Relaxed structures from a DFT study of H on N's site at the perfect basal screw dislocation in GaN (P63mc)

They can include metastable forms and reference structures, such as a clean host or a free molecule. Learned potentials proposed many of the starting structures, and made any amorphous part.

The defect in the dipole's cell (Ga288HN287, charge -1), relaxed in r2SCAN:
576
Lattice="16.6421 -15.5336 1.5917 16.5744 15.5336 -1.592 0 0 12.7345" pbc="T T T"
N 23.262 7.47 -0.655
Ga 23.26 5.517 -0.552
Ga 10.366 8.082 -0.635
N 12.208 7.451 -0.48
Ga 21.427 8.103 -0.5
N 21.432 10.055 -0.488
Ga 12.211 10.669 -0.503
N 21.423 4.887 -0.376
Ga 12.222 5.499 -0.416
N 17.739 7.46 -0.4
Ga 15.9 8.093 -0.399
N 15.9 10.044 -0.411
Ga 17.738 10.684 -0.399
N 15.91 4.866 -0.307
Ga 17.746 5.509 -0.312
N 17.731 12.635 -0.33
Ga 15.892 13.271 -0.315
N 12.21 2.264 -0.179
Ga 21.399 2.936 -0.192
N 17.737 2.277 -0.123
Ga 15.902 2.916 -0.137
N 15.936 -0.316 0.143
Ga 17.767 0.33 0.12
N 21.443 -0.321 0.221
Ga 12.243 0.318 0.186
N 3.852 2.277 0.202
Ga 29.667 2.918 0.158
N 17.773 -2.902 0.326
Ga 15.933 -2.266 0.304
Ga 23.245 0.366 0.309
N 12.248 -2.918 0.396
Ga 21.462 -2.268 0.422
N 10.432 -0.323 0.382
Ga 10.414 -2.266 0.539
Ga 23.308 -4.849 0.648
N 23.299 -2.893 0.621
N 25.972 2.219 0.559
Ga 7.611 2.902 0.559
N 7.613 4.853 0.608
N 10.403 -5.498 0.666
Ga 26.033 5.522 0.69
N 27.013 -5.498 0.92
Ga 6.7 -4.843 0.948
N 9.431 7.441 0.942
Ga 24.195 8.106 0.912
N 6.69 -2.889 0.968
Ga 27.021 -2.272 1.024
N 24.211 4.867 1.028
Ga 9.444 5.487 0.962
N 27.037 -0.336 1.146
Ga 24.202 2.903 1.146
N 20.498 7.469 1.109
Ga 13.137 8.085 1.119
N 13.14 10.034 1.094
Ga 20.503 10.687 1.119
N 28.855 -2.918 1.177
Ga 4.854 -2.266 1.175
N 9.395 2.25 1.246
N 13.152 4.859 1.2
Ga 20.498 5.52 1.213
N 14.978 7.454 1.193
Ga 18.66 8.099 1.186
N 18.663 10.05 1.185
Ga 14.977 10.676 1.183
Ga 6.645 0.353 1.314
N 18.663 4.875 1.29
Ga 14.986 5.502 1.27
N 14.977 12.625 1.263
Ga 18.658 13.272 1.27
N 4.836 -0.315 1.385
N 32.526 -0.311 1.426
Ga 28.837 0.325 1.379
N 20.461 2.277 1.431
Ga 13.141 2.912 1.404
Ga 1.141 0.332 1.465
N 14.976 2.272 1.47
Ga 18.644 2.924 1.457
N 14.948 -13.255 1.699
Ga 18.671 -12.61 1.742
N 18.684 -0.316 1.742
Ga 15.005 0.323 1.718
N 13.18 -0.321 1.793
Ga 20.508 0.34 1.763
N 28.81 2.266 1.776
Ga 4.792 2.927 1.833
N 18.693 -10.659 1.907
Ga 15.003 -10.032 1.92
N 15.012 -2.907 1.912
Ga 18.693 -2.265 1.913
N 13.169 -10.672 1.995
Ga 20.531 -10.021 1.995
N 15.004 -8.08 1.996
Ga 18.692 -7.438 2.007
N 18.696 -5.488 2.001
Ga 15.009 -4.856 1.998
N 20.53 -2.904 2.012
Ga 13.172 -2.27 1.96
N 24.283 -0.308 2.02
Ga 9.446 0.321 1.965
N 6.588 2.245 2.021
Ga 26.996 2.93 2.017
N 20.531 -8.072 2.091
Ga 13.166 -7.441 2.069
N 13.172 -5.493 2.084
Ga 20.537 -4.855 2.07
N 9.465 -2.902 2.173
Ga 24.247 -2.254 2.22
N 26.997 4.873 2.228
Ga 6.662 5.486 2.189
N 9.455 -8.063 2.266
Ga 24.235 -7.453 2.295
N 24.241 -5.497 2.259
Ga 9.472 -4.851 2.271
N 7.631 -5.476 2.524
Ga 26.079 -4.862 2.498
N 23.264 7.456 2.524
Ga 10.367 8.075 2.546
N 26.07 -2.912 2.572
Ga 7.64 -2.252 2.55
N 10.391 4.851 2.596
Ga 23.267 5.501 2.622
Ga 26.049 0.345 2.732
N 12.209 7.447 2.704
Ga 21.429 8.101 2.685
N 21.433 10.053 2.697
Ga 12.212 10.663 2.679
N 3.921 -2.896 2.767
Ga 29.781 -2.273 2.795
N 7.686 -0.309 2.757
N 23.19 2.247 2.835
Ga 10.381 2.906 2.837
N 21.427 4.881 2.804
Ga 12.223 5.497 2.768
N 17.739 7.461 2.786
Ga 15.9 8.091 2.786
N 15.903 10.041 2.774
Ga 17.741 10.682 2.786
N 29.788 -0.325 2.946
N 15.908 4.865 2.878
Ga 17.742 5.51 2.875
N 17.739 12.632 2.855
Ga 15.902 13.265 2.869
N 2.074 -0.311 3.031
Ga 3.901 0.343 3.024
Ga 31.61 0.323 3.042
N 12.211 2.264 3.007
Ga 21.398 2.929 2.981
N 17.726 2.276 3.072
Ga 15.895 2.916 3.052
N 17.741 -13.255 3.306
Ga 15.905 -12.616 3.304
N 15.93 -0.317 3.33
Ga 17.758 0.329 3.309
N 21.445 -0.321 3.4
Ga 12.244 0.318 3.371
N 3.855 2.278 3.383
Ga 29.761 2.916 3.357
N 15.933 -10.668 3.494
Ga 17.769 -10.025 3.505
N 17.77 -2.902 3.513
Ga 15.931 -2.266 3.489
Ga 23.254 0.349 3.475
N 21.46 -10.656 3.588
Ga 12.25 -10.023 3.614
N 17.769 -8.074 3.593
Ga 15.929 -7.44 3.586
N 15.933 -5.49 3.592
Ga 17.772 -4.853 3.585
N 12.249 -2.913 3.581
Ga 21.46 -2.271 3.602
N 10.432 -0.321 3.566
N 25.989 2.25 3.571
N 12.239 -8.074 3.671
Ga 21.463 -7.444 3.698
N 21.467 -5.492 3.678
Ga 12.246 -4.859 3.682
Ga 10.414 -2.265 3.724
Ga 7.609 2.903 3.743
Ga 10.399 -7.436 3.835
Ga 23.307 -4.854 3.828
N 23.297 -2.899 3.799
N 7.612 4.854 3.792
N 23.3 -8.093 3.865
N 10.406 -5.487 3.852
Ga 26.047 5.507 3.85
N 27.015 -5.507 4.1
Ga 6.698 -4.837 4.135
Ga 9.444 5.487 4.146
N 9.431 7.441 4.127
Ga 24.199 8.097 4.09
N 6.689 -2.885 4.154
Ga 27.022 -2.273 4.192
N 24.222 4.86 4.204
N 27.043 -0.329 4.307
Ga 24.225 2.907 4.284
N 20.501 7.466 4.292
Ga 13.138 8.081 4.302
N 13.143 10.029 4.277
Ga 20.504 10.685 4.305
N 28.855 -2.923 4.359
Ga 4.852 -2.264 4.36
N 9.394 2.251 4.431
N 13.152 4.86 4.386
Ga 20.503 5.517 4.395
N 14.979 7.452 4.379
Ga 18.662 8.098 4.371
N 18.664 10.048 4.372
Ga 14.98 10.671 4.367
N 14.984 12.62 4.445
Ga 28.853 0.312 4.549
Ga 6.644 0.353 4.499
N 18.667 4.873 4.473
Ga 14.987 5.501 4.457
Ga 18.658 13.27 4.458
N 4.833 -0.314 4.571
N 32.544 -0.32 4.613
N 20.472 2.275 4.612
Ga 13.142 2.912 4.591
Ga 18.651 2.923 4.641
Ga 1.154 0.33 4.651
N 14.978 2.272 4.662
N 15.011 -13.264 4.894
Ga 18.675 -12.61 4.921
N 18.688 -0.316 4.925
Ga 15.005 0.324 4.906
Ga 20.513 0.337 4.945
N 28.829 2.258 4.934
N 13.18 -0.321 4.979
Ga 4.79 2.926 5.019
N 18.693 -10.659 5.091
Ga 15.017 -10.026 5.103
N 15.012 -2.906 5.098
Ga 13.173 -2.269 5.147
Ga 18.693 -2.265 5.096
Ga 9.446 0.322 5.149
Ga 27.009 2.925 5.089
N 13.186 -10.671 5.176
Ga 20.532 -10.021 5.178
N 15.01 -8.077 5.18
Ga 18.693 -7.438 5.192
N 18.696 -5.488 5.185
Ga 15.011 -4.855 5.184
N 20.531 -2.904 5.195
N 24.287 -0.32 5.19
N 6.586 2.245 5.205
N 20.532 -8.072 5.276
Ga 13.17 -7.441 5.253
N 13.173 -5.494 5.269
Ga 20.538 -4.856 5.254
N 9.462 -8.077 5.442
N 24.239 -5.502 5.441
N 9.464 -2.902 5.359
Ga 24.246 -2.267 5.395
N 27.007 4.859 5.391
Ga 6.662 5.487 5.374
Ga 24.234 -7.457 5.478
Ga 9.472 -4.851 5.457
N 7.633 -5.483 5.704
Ga 26.078 -4.874 5.674
N 26.069 -2.927 5.738
Ga 7.64 -2.25 5.736
N 23.269 7.451 5.703
Ga 10.366 8.079 5.732
N 10.391 4.852 5.78
Ga 23.273 5.497 5.798
N 7.686 -0.308 5.941
Ga 26.058 0.318 5.879
N 12.208 7.451 5.889
Ga 21.432 8.097 5.869
N 21.435 10.049 5.881
Ga 12.219 10.654 5.864
N 3.921 -2.897 5.952
Ga 29.79 -2.285 5.972
N 23.204 2.24 6
Ga 10.38 2.907 6.021
N 21.434 4.878 5.984
Ga 12.222 5.499 5.952
N 17.74 7.458 5.97
Ga 15.901 8.09 5.971
N 15.901 10.04 5.961
Ga 17.739 10.682 5.971
N 17.733 12.633 6.041
N 29.807 -0.336 6.116
N 15.912 4.864 6.063
Ga 17.748 5.507 6.06
Ga 15.894 13.265 6.058
N 2.073 -0.313 6.224
Ga 3.899 0.342 6.213
Ga 31.625 0.318 6.22
N 12.209 2.264 6.191
Ga 15.907 2.915 6.239
Ga 21.412 2.928 6.16
N 17.745 2.277 6.264
N 17.765 -13.258 6.495
Ga 15.94 -12.615 6.496
N 15.937 -0.316 6.515
Ga 17.768 0.33 6.496
Ga 29.783 2.91 6.518
N 21.454 -0.323 6.581
Ga 12.243 0.32 6.555
Ga 23.263 0.343 6.644
N 25.994 2.242 6.616
N 3.855 2.277 6.573
N 15.938 -10.667 6.682
Ga 17.774 -10.023 6.691
N 17.774 -2.9 6.699
Ga 15.934 -2.266 6.675
N 21.459 -10.656 6.773
Ga 12.259 -10.027 6.792
N 17.771 -8.073 6.778
Ga 15.931 -7.44 6.772
N 15.935 -5.491 6.777
Ga 17.774 -4.851 6.77
N 12.248 -2.918 6.766
Ga 21.462 -2.272 6.785
N 10.432 -0.322 6.75
N 12.243 -8.08 6.852
Ga 21.463 -7.444 6.883
N 21.467 -5.49 6.863
Ga 12.244 -4.865 6.867
Ga 10.414 -2.265 6.908
Ga 7.609 2.903 6.927
Ga 10.4 -7.452 7.019
N 10.405 -5.5 7.036
Ga 23.308 -4.858 7.011
N 23.299 -2.903 6.978
N 7.612 4.854 6.976
Ga 26.05 5.472 7.031
N 23.3 -8.091 7.051
N 27.014 -5.5 7.287
Ga 6.701 -4.842 7.318
N 6.69 -2.889 7.338
Ga 27.036 -2.326 7.347
Ga 9.444 5.489 7.33
N 9.431 7.444 7.311
Ga 24.205 8.089 7.271
N 27.085 -0.392 7.416
Ga 24.235 2.909 7.447
N 24.222 4.856 7.38
N 28.87 -2.936 7.54
Ga 4.854 -2.266 7.544
N 20.502 7.462 7.474
Ga 13.137 8.084 7.49
N 13.138 10.033 7.469
Ga 20.504 10.685 7.487
N 9.393 2.25 7.614
N 13.152 4.86 7.569
Ga 14.987 5.502 7.64
Ga 20.511 5.511 7.58
N 14.977 7.453 7.563
Ga 18.664 8.096 7.553
N 18.664 10.047 7.555
Ga 14.976 10.674 7.553
N 14.97 12.625 7.634
Ga 18.657 13.271 7.641
Ga 28.882 0.283 7.713
Ga 6.644 0.353 7.683
N 18.675 4.87 7.657
N 4.835 -0.315 7.756
N 32.528 -0.318 7.81
Ga 1.142 0.329 7.842
N 14.977 2.272 7.841
N 20.525 2.28 7.814
Ga 13.142 2.913 7.773
Ga 18.683 2.92 7.833
N 15.026 -13.269 8.07
Ga 18.674 -12.612 8.116
N 18.706 -0.311 8.111
Ga 15.006 0.324 8.088
Ga 20.538 0.341 8.137
N 28.874 2.226 8.084
Ga 27.075 2.821 8.113
N 13.181 -0.321 8.162
Ga 4.791 2.927 8.205
N 18.693 -10.661 8.279
Ga 15.016 -10.03 8.291
N 15.011 -2.909 8.281
Ga 13.173 -2.27 8.33
Ga 18.7 -2.262 8.282
Ga 9.445 0.322 8.332
N 13.181 -10.682 8.359
Ga 20.532 -10.022 8.364
N 15.008 -8.081 8.365
Ga 13.165 -7.454 8.441
Ga 18.694 -7.437 8.377
N 18.7 -5.486 8.37
Ga 15.009 -4.859 8.368
Ga 20.541 -4.85 8.441
N 20.54 -2.896 8.384
N 24.291 -0.33 8.371
N 6.587 2.245 8.39
N 20.532 -8.072 8.461
N 13.172 -5.504 8.454
N 9.464 -2.904 8.541
N 9.469 -8.108 8.627
N 24.242 -5.493 8.628
Ga 9.473 -4.852 8.638
Ga 24.238 -2.28 8.579
N 26.974 4.736 8.584
Ga 6.662 5.488 8.558
Ga 24.235 -7.451 8.663
N 7.638 -5.49 8.886
Ga 26.081 -4.861 8.866
N 26.078 -2.9 8.928
Ga 7.641 -2.252 8.919
N 23.267 7.46 8.878
Ga 10.365 8.082 8.916
Ga 26.105 0.139 8.965
N 10.391 4.852 8.963
Ga 23.272 5.507 8.985
Ga 21.432 8.1 9.049
N 3.92 -2.897 9.135
N 7.686 -0.309 9.124
Ga 12.222 5.499 9.136
N 12.206 7.45 9.073
N 15.9 10.043 9.144
N 21.434 10.052 9.063
Ga 12.206 10.671 9.05
Ga 29.773 -2.277 9.168
H 26.277 1.806 9.196
N 23.366 2.283 9.246
Ga 10.38 2.908 9.203
N 15.912 4.865 9.245
N 21.442 4.874 9.168
Ga 17.748 5.508 9.24
N 17.74 7.459 9.151
Ga 15.9 8.092 9.154
Ga 17.738 10.683 9.154
N 17.73 12.634 9.223
Ga 15.892 13.27 9.24
N 29.761 -0.327 9.329
N 2.072 -0.313 9.407
Ga 3.898 0.342 9.396
Ga 31.588 0.323 9.417
N 12.209 2.264 9.373
N 17.741 2.276 9.434
Ga 15.906 2.916 9.416
Ga 21.497 2.926 9.362
N 17.745 -13.258 9.687
Ga 15.912 -12.621 9.699
N 15.938 -0.316 9.696
Ga 12.243 0.319 9.738
Ga 17.769 0.33 9.676
N 21.496 -0.299 9.768
N 3.852 2.277 9.756
Ga 29.688 2.909 9.754
N 15.931 -10.672 9.87
Ga 17.768 -10.026 9.877
N 12.248 -2.918 9.948
N 17.774 -2.9 9.88
Ga 15.934 -2.266 9.857
N 10.432 -0.322 9.933
Ga 23.325 0.374 9.868
N 21.461 -10.656 9.957
Ga 12.236 -10.065 9.983
N 12.228 -8.11 10.036
N 17.769 -8.075 9.961
Ga 15.929 -7.442 9.957
N 15.935 -5.492 9.96
N 21.472 -5.489 10.046
Ga 12.243 -4.864 10.049
Ga 17.774 -4.851 9.953
Ga 21.476 -2.255 9.972
Ga 21.464 -7.442 10.067
Ga 10.414 -2.266 10.091
Ga 7.61 2.903 10.111
N 23.301 -8.089 10.234
Ga 10.396 -7.45 10.199
N 10.405 -5.5 10.216
Ga 23.31 -4.851 10.202
N 23.308 -2.894 10.173
N 7.613 4.854 10.16
Ga 26.029 5.478 10.233
N 27.01 -5.498 10.473
Ga 6.702 -4.847 10.5
N 6.69 -2.892 10.52
Ga 9.444 5.489 10.514
N 9.431 7.443 10.495
Ga 24.2 8.083 10.455
Ga 27.007 -2.265 10.575
N 24.185 4.925 10.574
N 13.137 10.037 10.645
N 28.839 -2.91 10.731
Ga 4.854 -2.267 10.727
N 26.979 -0.292 10.674
N 14.976 7.454 10.745
N 20.503 7.465 10.655
Ga 13.136 8.087 10.67
Ga 18.664 8.097 10.735
N 18.663 10.048 10.737
Ga 14.973 10.68 10.734
Ga 20.503 10.686 10.67
N 9.394 2.25 10.797
Ga 24.334 2.955 10.805
N 13.152 4.86 10.751
N 18.672 4.874 10.839
Ga 14.986 5.503 10.821
Ga 20.509 5.514 10.758
N 14.965 12.631 10.813
Ga 18.656 13.273 10.822
N 4.836 -0.316 10.938
Ga 28.793 0.348 10.921
Ga 6.645 0.353 10.866
N 32.524 -0.314 10.987
Ga 1.138 0.332 11.021
N 14.977 2.272 11.021
N 20.501 2.282 10.966
Ga 13.142 2.912 10.955
Ga 18.671 2.923 10.999
N 14.962 -13.262 11.272
Ga 18.671 -12.611 11.3
N 13.181 -0.322 11.344
N 18.704 -0.311 11.289
Ga 15.006 0.323 11.269
Ga 20.534 0.345 11.309
N 28.637 2.291 11.297
Ga 4.791 2.927 11.386
N 18.693 -10.66 11.462
Ga 15.001 -10.034 11.474
Ga 20.531 -10.021 11.547
N 15.002 -8.083 11.546
Ga 15.008 -4.859 11.549
N 15.011 -2.909 11.463
Ga 13.172 -2.27 11.512
Ga 18.7 -2.262 11.462
Ga 9.446 0.321 11.515
N 13.164 -10.681 11.555
N 20.532 -8.072 11.643
Ga 13.161 -7.454 11.619
Ga 18.693 -7.437 11.56
N 13.17 -5.503 11.632
N 18.7 -5.486 11.552
Ga 20.541 -4.851 11.621
N 20.538 -2.898 11.559
N 24.281 -0.298 11.59
N 6.587 2.244 11.573
Ga 26.712 2.972 11.592
N 9.464 -2.906 11.724
Ga 6.662 5.488 11.74
N 9.467 -8.095 11.798
Ga 24.235 -7.451 11.848
N 24.242 -5.494 11.813
Ga 9.471 -4.856 11.821
Ga 24.245 -2.247 11.778
N 26.979 4.911 11.81
N 7.635 -5.492 12.071
Ga 26.078 -4.856 12.051
N 26.069 -2.903 12.127
Ga 7.641 -2.253 12.101
N 10.392 4.851 12.146
N 3.919 -2.896 12.317
Ga 29.77 -2.258 12.346
N 7.687 -0.31 12.307
Ga 26.031 0.35 12.332
N 23.173 2.254 12.422
Ga 10.381 2.907 12.386
N 29.755 -0.304 12.488
N 2.072 -0.311 12.586
Ga 3.898 0.342 12.577
Ga 31.586 0.331 12.589
N 17.738 -13.256 12.865
Ga 15.902 -12.616 12.872
N 15.929 -10.668 13.049
N 21.461 -10.656 13.14
Ga 17.766 -10.024 13.058
N 17.767 -8.074 13.143
Ga 15.926 -7.443 13.138
N 15.933 -5.492 13.142
Ga 17.772 -4.852 13.134
Ga 12.231 -10.029 13.174
N 12.238 -8.077 13.221
Ga 21.464 -7.442 13.249
N 21.469 -5.489 13.229
Ga 12.242 -4.866 13.231
N 23.3 -8.091 13.417
Ga 10.394 -7.452 13.382
